Relaxed structures from a DFT study of the surface groups on diamond(100)-(2×1), with one H on each dimer atom

They can include metastable forms, forms that only their symmetry keeps from distorting, and reference structures, such as a clean host or a free molecule. Many lattices were held, and may come from another functional. Learned potentials proposed many of the starting structures, and made any amorphous part.

A slab (128 C and 32 H atoms), relaxed in r2SCAN+rVV10 with the first 64 atoms held:
160
Lattice="10.0616 0 0 0 10.0616 0 0 0 18" pbc="T T F"
H 0 0.053 4.75
H 2.515 0.054 4.75
H 5.031 0.055 4.75
H 7.546 0.054 4.75
H 0 2.539 4.778
H 2.516 2.54 4.778
H 5.031 2.541 4.779
H 7.546 2.54 4.778
H 0 5.085 4.75
H 2.516 5.085 4.75
H 5.031 5.085 4.751
H 7.546 5.085 4.75
H 0 7.57 4.778
H 2.517 7.57 4.779
H 5.031 7.57 4.778
H 7.545 7.57 4.779
C 0 0.473 5.762
C 2.515 0.473 5.761
C 5.031 0.474 5.762
C 7.546 0.473 5.761
C 0 2.096 5.779
C 2.515 2.097 5.779
C 5.031 2.097 5.78
C 7.546 2.097 5.779
C 0 5.504 5.762
C 2.515 5.504 5.762
C 5.031 5.504 5.762
C 7.546 5.504 5.762
C 0 7.127 5.78
C 2.516 7.127 5.78
C 5.031 7.127 5.779
C 7.546 7.127 5.78
C 1.258 0.11 6.568
C 3.773 0.11 6.568
C 6.288 0.11 6.568
C 8.804 0.11 6.568
C 1.258 2.446 6.593
C 3.773 2.446 6.593
C 6.289 2.446 6.593
C 8.804 2.446 6.593
C 1.258 5.141 6.568
C 3.773 5.141 6.569
C 6.289 5.141 6.569
C 8.804 5.141 6.568
C 1.258 7.477 6.593
C 3.774 7.477 6.593
C 6.288 7.477 6.593
C 8.804 7.477 6.593
C 1.258 3.808 7.388
C 3.773 3.808 7.388
C 6.289 3.808 7.388
C 8.804 3.808 7.388
C 1.258 8.839 7.388
C 3.773 8.839 7.388
C 6.288 8.839 7.388
C 8.804 8.839 7.388
C 1.258 1.258 7.573
C 3.773 1.258 7.573
C 6.289 1.258 7.573
C 8.804 1.258 7.573
C 1.258 6.289 7.573
C 3.773 6.289 7.574
C 6.288 6.289 7.574
C 8.804 6.289 7.573
C 0 3.809 8.313
C 2.515 3.809 8.313
C 5.031 3.809 8.314
C 7.546 3.809 8.313
C 0 8.84 8.313
C 2.516 8.84 8.313
C 5.031 8.84 8.313
C 7.546 8.84 8.313
C 0 1.261 8.425
C 2.515 1.261 8.425
C 5.031 1.261 8.425
C 7.546 1.261 8.425
C 0 6.292 8.425
C 2.515 6.292 8.425
C 5.031 6.292 8.425
C 7.546 6.292 8.425
C 0 2.556 9.206
C 2.515 2.556 9.206
C 5.031 2.556 9.207
C 7.546 2.556 9.207
C 0 7.587 9.206
C 2.515 7.587 9.206
C 5.031 7.587 9.207
C 7.546 7.587 9.206
C 0 0.008 9.318
C 2.515 0.008 9.318
C 5.031 0.008 9.319
C 7.546 0.008 9.318
C 0 5.039 9.319
C 2.515 5.039 9.319
C 5.031 5.039 9.319
C 7.546 5.039 9.319
C 1.258 2.559 10.058
C 3.773 2.559 10.058
C 6.289 2.559 10.058
C 8.804 2.559 10.058
C 1.258 7.589 10.058
C 3.773 7.589 10.058
C 6.289 7.589 10.058
C 8.804 7.589 10.058
C 1.258 0.009 10.244
C 3.773 0.009 10.244
C 6.289 0.009 10.244
C 8.804 0.009 10.244
C 1.258 5.04 10.244
C 3.773 5.04 10.244
C 6.289 5.04 10.244
C 8.804 5.04 10.244
C 1.258 1.371 11.039
C 3.773 1.371 11.039
C 6.289 1.371 11.039
C 8.804 1.371 11.039
C 1.258 6.402 11.039
C 3.773 6.402 11.039
C 6.289 6.402 11.039
C 8.804 6.402 11.039
C 1.258 3.707 11.063
C 3.773 3.707 11.063
C 6.289 3.707 11.063
C 8.804 3.707 11.063
C 1.258 8.738 11.063
C 3.773 8.738 11.063
C 6.289 8.738 11.063
C 8.804 8.738 11.063
C 0 1.721 11.852
C 2.515 1.722 11.852
C 5.031 1.721 11.852
C 7.546 1.721 11.852
C 0 3.345 11.869
C 2.515 3.345 11.869
C 5.031 3.345 11.869
C 7.546 3.345 11.869
C 0 6.752 11.852
C 2.515 6.753 11.852
C 5.031 6.752 11.852
C 7.546 6.752 11.852
C 0 8.376 11.869
C 2.515 8.376 11.869
C 5.031 8.376 11.869
C 7.546 8.376 11.869
H 0 1.28 12.856
H 2.515 1.28 12.856
H 5.031 1.28 12.856
H 7.546 1.28 12.856
H 0 3.765 12.882
H 2.515 3.765 12.882
H 5.031 3.765 12.882
H 7.546 3.765 12.882
H 0 6.311 12.856
H 2.515 6.312 12.856
H 5.031 6.312 12.856
H 7.546 6.311 12.856
H 0 8.796 12.882
H 2.515 8.796 12.882
H 5.031 8.796 12.882
H 7.546 8.796 12.882

A slab (128 C and 32 H atoms), relaxed in rev-vdW-DF2 with the first 64 atoms held:
160
Lattice="10.0616 0 0 0 10.0616 0 0 0 18" pbc="T T F"
H 0 0.053 4.75
H 2.515 0.054 4.75
H 5.031 0.055 4.75
H 7.546 0.054 4.75
H 0 2.539 4.778
H 2.516 2.54 4.778
H 5.031 2.541 4.779
H 7.546 2.54 4.778
H 0 5.085 4.75
H 2.516 5.085 4.75
H 5.031 5.085 4.751
H 7.546 5.085 4.75
H 0 7.57 4.778
H 2.517 7.57 4.779
H 5.031 7.57 4.778
H 7.545 7.57 4.779
C 0 0.473 5.762
C 2.515 0.473 5.761
C 5.031 0.474 5.762
C 7.546 0.473 5.761
C 0 2.096 5.779
C 2.515 2.097 5.779
C 5.031 2.097 5.78
C 7.546 2.097 5.779
C 0 5.504 5.762
C 2.515 5.504 5.762
C 5.031 5.504 5.762
C 7.546 5.504 5.762
C 0 7.127 5.78
C 2.516 7.127 5.78
C 5.031 7.127 5.779
C 7.546 7.127 5.78
C 1.258 0.11 6.568
C 3.773 0.11 6.568
C 6.288 0.11 6.568
C 8.804 0.11 6.568
C 1.258 2.446 6.593
C 3.773 2.446 6.593
C 6.289 2.446 6.593
C 8.804 2.446 6.593
C 1.258 5.141 6.568
C 3.773 5.141 6.569
C 6.289 5.141 6.569
C 8.804 5.141 6.568
C 1.258 7.477 6.593
C 3.774 7.477 6.593
C 6.288 7.477 6.593
C 8.804 7.477 6.593
C 1.258 3.808 7.388
C 3.773 3.808 7.388
C 6.289 3.808 7.388
C 8.804 3.808 7.388
C 1.258 8.839 7.388
C 3.773 8.839 7.388
C 6.288 8.839 7.388
C 8.804 8.839 7.388
C 1.258 1.258 7.573
C 3.773 1.258 7.573
C 6.289 1.258 7.573
C 8.804 1.258 7.573
C 1.258 6.289 7.573
C 3.773 6.289 7.574
C 6.288 6.289 7.574
C 8.804 6.289 7.573
C 0 3.809 8.317
C 2.515 3.809 8.317
C 5.031 3.809 8.317
C 7.546 3.809 8.317
C 0 8.84 8.317
C 2.516 8.84 8.317
C 5.031 8.84 8.317
C 7.546 8.84 8.317
C 0 1.26 8.428
C 2.515 1.26 8.428
C 5.031 1.26 8.428
C 7.546 1.26 8.428
C 0 6.291 8.428
C 2.515 6.291 8.428
C 5.031 6.291 8.429
C 7.546 6.291 8.428
C 0 2.556 9.213
C 2.515 2.556 9.213
C 5.031 2.556 9.213
C 7.546 2.556 9.213
C 0 7.587 9.213
C 2.516 7.587 9.213
C 5.031 7.587 9.213
C 7.546 7.587 9.213
C 0 0.008 9.324
C 2.515 0.008 9.324
C 5.031 0.007 9.324
C 7.546 0.008 9.324
C 0 5.038 9.324
C 2.515 5.038 9.324
C 5.031 5.038 9.325
C 7.546 5.038 9.324
C 1.258 2.558 10.067
C 3.773 2.558 10.067
C 6.289 2.558 10.067
C 8.804 2.558 10.067
C 1.258 7.589 10.067
C 3.773 7.589 10.067
C 6.289 7.589 10.068
C 8.804 7.589 10.067
C 1.258 0.009 10.253
C 3.773 0.009 10.253
C 6.289 0.009 10.253
C 8.804 0.009 10.253
C 1.258 5.04 10.253
C 3.773 5.039 10.253
C 6.289 5.039 10.253
C 8.804 5.04 10.253
C 1.258 1.368 11.051
C 3.773 1.368 11.051
C 6.289 1.368 11.051
C 8.804 1.368 11.051
C 1.258 3.709 11.075
C 3.773 3.709 11.075
C 6.289 3.709 11.075
C 8.804 3.709 11.075
C 1.258 6.399 11.051
C 3.773 6.399 11.051
C 6.289 6.399 11.051
C 8.804 6.399 11.051
C 1.258 8.74 11.075
C 3.773 8.739 11.075
C 6.289 8.74 11.075
C 8.804 8.74 11.075
C 0 1.72 11.867
C 2.515 1.719 11.867
C 5.031 1.72 11.867
C 7.546 1.72 11.867
C 0 3.345 11.884
C 2.515 3.345 11.884
C 5.031 3.345 11.884
C 7.546 3.345 11.884
C 0 6.75 11.867
C 2.515 6.75 11.867
C 5.031 6.75 11.867
C 7.546 6.75 11.867
C 0 8.376 11.884
C 2.515 8.376 11.884
C 5.031 8.376 11.884
C 7.546 8.376 11.884
H 0 1.273 12.879
H 2.515 1.273 12.879
H 5.031 1.273 12.879
H 7.546 1.273 12.879
H 0 3.77 12.905
H 2.515 3.77 12.905
H 5.031 3.77 12.905
H 7.546 3.77 12.905
H 0 6.304 12.879
H 2.515 6.304 12.879
H 5.031 6.304 12.879
H 7.546 6.304 12.879
H 0 8.801 12.905
H 2.515 8.801 12.905
H 5.031 8.801 12.905
H 7.546 8.801 12.905

A slab (128 C and 32 H atoms), relaxed in PBEsol with the first 64 atoms held:
160
Lattice="10.0616 0 0 0 10.0616 0 0 0 18" pbc="T T F"
H 0 0.053 4.75
H 2.515 0.054 4.75
H 5.031 0.055 4.75
H 7.546 0.054 4.75
H 0 2.539 4.778
H 2.516 2.54 4.778
H 5.031 2.541 4.779
H 7.546 2.54 4.778
H 0 5.085 4.75
H 2.516 5.085 4.75
H 5.031 5.085 4.751
H 7.546 5.085 4.75
H 0 7.57 4.778
H 2.517 7.57 4.779
H 5.031 7.57 4.778
H 7.545 7.57 4.779
C 0 0.473 5.762
C 2.515 0.473 5.761
C 5.031 0.474 5.762
C 7.546 0.473 5.761
C 0 2.096 5.779
C 2.515 2.097 5.779
C 5.031 2.097 5.78
C 7.546 2.097 5.779
C 0 5.504 5.762
C 2.515 5.504 5.762
C 5.031 5.504 5.762
C 7.546 5.504 5.762
C 0 7.127 5.78
C 2.516 7.127 5.78
C 5.031 7.127 5.779
C 7.546 7.127 5.78
C 1.258 0.11 6.568
C 3.773 0.11 6.568
C 6.288 0.11 6.568
C 8.804 0.11 6.568
C 1.258 2.446 6.593
C 3.773 2.446 6.593
C 6.289 2.446 6.593
C 8.804 2.446 6.593
C 1.258 5.141 6.568
C 3.773 5.141 6.569
C 6.289 5.141 6.569
C 8.804 5.141 6.568
C 1.258 7.477 6.593
C 3.774 7.477 6.593
C 6.288 7.477 6.593
C 8.804 7.477 6.593
C 1.258 3.808 7.388
C 3.773 3.808 7.388
C 6.289 3.808 7.388
C 8.804 3.808 7.388
C 1.258 8.839 7.388
C 3.773 8.839 7.388
C 6.288 8.839 7.388
C 8.804 8.839 7.388
C 1.258 1.258 7.573
C 3.773 1.258 7.573
C 6.289 1.258 7.573
C 8.804 1.258 7.573
C 1.258 6.289 7.573
C 3.773 6.289 7.574
C 6.288 6.289 7.574
C 8.804 6.289 7.573
C 0 3.81 8.312
C 2.515 3.81 8.312
C 5.031 3.81 8.312
C 7.546 3.81 8.312
C 0 8.841 8.312
C 2.516 8.841 8.312
C 5.031 8.841 8.312
C 7.546 8.841 8.312
C 0 1.26 8.424
C 2.515 1.26 8.424
C 5.031 1.26 8.424
C 7.546 1.26 8.424
C 0 6.291 8.424
C 2.515 6.291 8.424
C 5.031 6.29 8.424
C 7.546 6.291 8.424
C 0 2.557 9.204
C 2.515 2.557 9.204
C 5.031 2.557 9.204
C 7.546 2.557 9.204
C 0 7.587 9.204
C 2.516 7.587 9.204
C 5.031 7.587 9.204
C 7.546 7.587 9.204
C 0 0.007 9.317
C 2.515 0.007 9.317
C 5.031 0.007 9.317
C 7.546 0.007 9.317
C 0 5.038 9.317
C 2.515 5.038 9.317
C 5.031 5.038 9.317
C 7.546 5.038 9.317
C 1.258 2.558 10.054
C 3.773 2.558 10.054
C 6.289 2.558 10.054
C 8.804 2.558 10.054
C 1.258 7.589 10.054
C 3.773 7.589 10.054
C 6.289 7.589 10.054
C 8.804 7.589 10.054
C 1.258 0.009 10.242
C 3.773 0.009 10.242
C 6.289 0.009 10.242
C 8.804 0.009 10.242
C 1.258 5.039 10.242
C 3.773 5.039 10.242
C 6.289 5.039 10.242
C 8.804 5.039 10.242
C 1.258 1.37 11.034
C 3.773 1.37 11.034
C 6.289 1.37 11.034
C 8.804 1.37 11.034
C 1.258 6.401 11.034
C 3.773 6.401 11.034
C 6.289 6.401 11.034
C 8.804 6.401 11.034
C 1.258 3.707 11.059
C 3.773 3.707 11.059
C 6.289 3.707 11.059
C 8.804 3.707 11.059
C 1.258 8.738 11.059
C 3.773 8.738 11.059
C 6.289 8.738 11.059
C 8.804 8.738 11.059
C 0 1.724 11.845
C 2.515 1.724 11.845
C 5.031 1.724 11.845
C 7.546 1.724 11.845
C 0 6.755 11.845
C 2.515 6.755 11.845
C 5.031 6.755 11.845
C 7.546 6.755 11.845
C 0 3.34 11.863
C 2.515 3.339 11.863
C 5.031 3.34 11.863
C 7.546 3.34 11.863
C 0 8.371 11.863
C 2.515 8.37 11.863
C 5.031 8.37 11.863
C 7.546 8.371 11.863
H 0 1.279 12.857
H 2.515 1.278 12.857
H 5.031 1.279 12.857
H 7.546 1.279 12.857
H 0 3.763 12.885
H 2.515 3.763 12.885
H 5.031 3.763 12.885
H 7.546 3.763 12.885
H 0 6.31 12.857
H 2.515 6.31 12.857
H 5.031 6.31 12.858
H 7.546 6.31 12.857
H 0 8.794 12.884
H 2.515 8.794 12.884
H 5.031 8.794 12.884
H 7.546 8.794 12.884
